Relaxed crystal structures

Cd2SiS4 (I-4), relaxed in r2SCAN+rVV10:
{"group": "I-4", "cell": {"a": 5.419, "c": 10.796}, "sites": [["Si", "2a", 0, 0, 0], ["Cd", "2b", 0, 0, 0.5], ["Cd", "2c", 0, 0.5, 0.25], ["S", "8g", 0.2429, 0.1905, 0.1231]]}
